Relaxed structures: Zn0.3125Cd0.6875Se/Zn0.5Mg0.5Se on Zn0.375Cd0.625Se(001)

Each layer is strained to the substrate's lattice, and an alloy is one quasirandom cell.

Bulk Zn0.5Mg0.5Se, strained in its (001) plane (8 Mg, 16 Se and 8 Zn atoms), relaxed in r2SCAN+rVV10:
32
Lattice="8.4004 0 0 0 8.4004 0 0 0 11.1758" pbc="T T T"
Zn 0.017 0.021 0.729
Mg 4.174 0.027 0.709
Mg 0.025 4.173 0.755
Mg 4.177 4.174 0.752
Se 6.362 0.071 2.093
Se 2.03 0.001 2.157
Se 6.302 4.146 2.187
Se 2.101 4.203 2.249
Zn 2.076 2.069 3.527
Zn 6.331 2.074 3.521
Zn 2.073 6.335 3.536
Mg 6.318 6.343 3.544
Se 4.202 2.023 4.815
Se 0.007 2.098 4.891
Se 4.126 6.373 4.893
Se 0.072 6.307 4.961
Zn 4.18 0.028 6.249
Mg 4.172 4.172 6.232
Zn 0.042 0.028 6.256
Zn 0.038 4.179 6.254
Se 6.307 0.002 7.538
Se 2.109 0.06 7.625
Se 6.364 4.201 7.587
Se 2.039 4.125 7.679
Zn 2.07 2.071 9.048
Mg 6.316 2.086 9.025
Mg 6.316 6.316 9.029
Mg 2.072 6.304 9.063
Se 4.135 2.111 10.403
Se 0.059 2.036 10.476
Se 4.203 6.291 10.479
Se 8.389 6.357 10.549

A superlattice of the two layers (15 Cd, 12 Mg, 48 Se and 21 Zn atoms), relaxed in r2SCAN:
96
Lattice="8.4004 0 0 0 8.4004 0 0 0 34.7838" pbc="T T T"
Zn 4.213 0.04 0.705
Zn 8.388 0.031 0.718
Cd 4.228 4.177 0.678
Zn 8.386 4.162 0.717
Se 2.105 0.019 2.003
Se 6.296 0.1 2.098
Se 2.003 4.194 2.087
Se 6.405 4.101 2.189
Cd 2.094 2.08 3.644
Zn 6.323 2.077 3.609
Cd 2.085 6.332 3.616
Cd 6.313 6.327 3.645
Se 4.32 2.1 5.07
Se 8.29 2.087 5.096
Se 0.018 6.299 5.241
Se 4.179 6.298 5.214
Cd 4.176 0.049 6.749
Cd 0.013 0.044 6.758
Cd 0.013 4.143 6.766
Cd 4.179 4.148 6.758
Se 6.299 0.003 8.304
Se 6.295 4.199 8.33
Se 2.088 0.117 8.391
Se 2.097 4.074 8.417
Zn 2.075 2.079 9.886
Cd 6.323 2.088 9.901
Cd 2.071 6.308 9.882
Cd 6.327 6.316 9.894
Se 4.088 2.007 11.311
Se 0.107 2.106 11.398
Se 4.206 6.408 11.445
Se 8.39 6.293 11.534
Zn 0.003 0.044 12.794
Zn 4.198 0.052 12.798
Zn 0.005 4.156 12.817
Cd 4.213 4.163 12.84
Se 2.099 0.01 14.113
Se 6.304 0.134 14.157
Se 1.983 4.206 14.247
Se 6.431 4.08 14.294
Zn 6.344 2.062 15.725
Cd 6.338 6.352 15.689
Cd 2.072 2.061 15.768
Cd 2.062 6.355 15.764
Se 4.323 2.102 17.162
Se 8.291 2.018 17.262
Se 4.221 6.303 17.284
Se 8.378 6.372 17.381
Mg 4.218 0.039 18.678
Zn 8.384 0.029 18.732
Mg 4.22 4.166 18.69
Mg 8.383 4.161 18.707
Se 2.043 0.021 20.099
Se 6.355 0.058 20.122
Se 6.298 4.147 20.186
Se 2.104 4.186 20.161
Zn 2.077 2.079 21.5
Zn 6.326 2.078 21.528
Zn 2.078 6.326 21.48
Mg 6.324 6.325 21.546
Se 4.192 2.033 22.815
Se 0.014 2.103 22.884
Se 0.089 6.303 22.938
Se 4.119 6.364 22.873
Zn 0.045 0.024 24.247
Zn 4.179 0.022 24.235
Mg 4.172 4.177 24.239
Zn 0.041 4.184 24.257
Se 6.307 8.397 25.537
Se 2.11 0.063 25.621
Se 6.363 4.203 25.598
Se 2.043 4.138 25.686
Zn 2.077 2.075 27.048
Mg 6.323 2.078 27.035
Mg 6.321 6.32 27.046
Mg 2.078 6.32 27.064
Se 4.138 2.104 28.42
Se 0.066 2.037 28.483
Se 4.201 6.295 28.492
Se 8.398 6.351 28.553
Zn 0.022 0.018 29.913
Mg 4.162 0.023 29.918
Mg 0.03 4.172 29.942
Mg 4.167 4.176 29.94
Se 6.365 0.066 31.267
Se 6.301 4.136 31.36
Se 2.016 8.39 31.368
Se 2.095 4.21 31.461
Zn 2.057 2.068 32.733
Zn 6.334 2.067 32.704
Mg 6.336 6.332 32.704
Zn 2.053 6.333 32.788
Se 4.207 1.982 33.987
Se 8.385 2.094 34.113
Se 4.167 6.43 34.068
Se 0.021 6.301 34.202
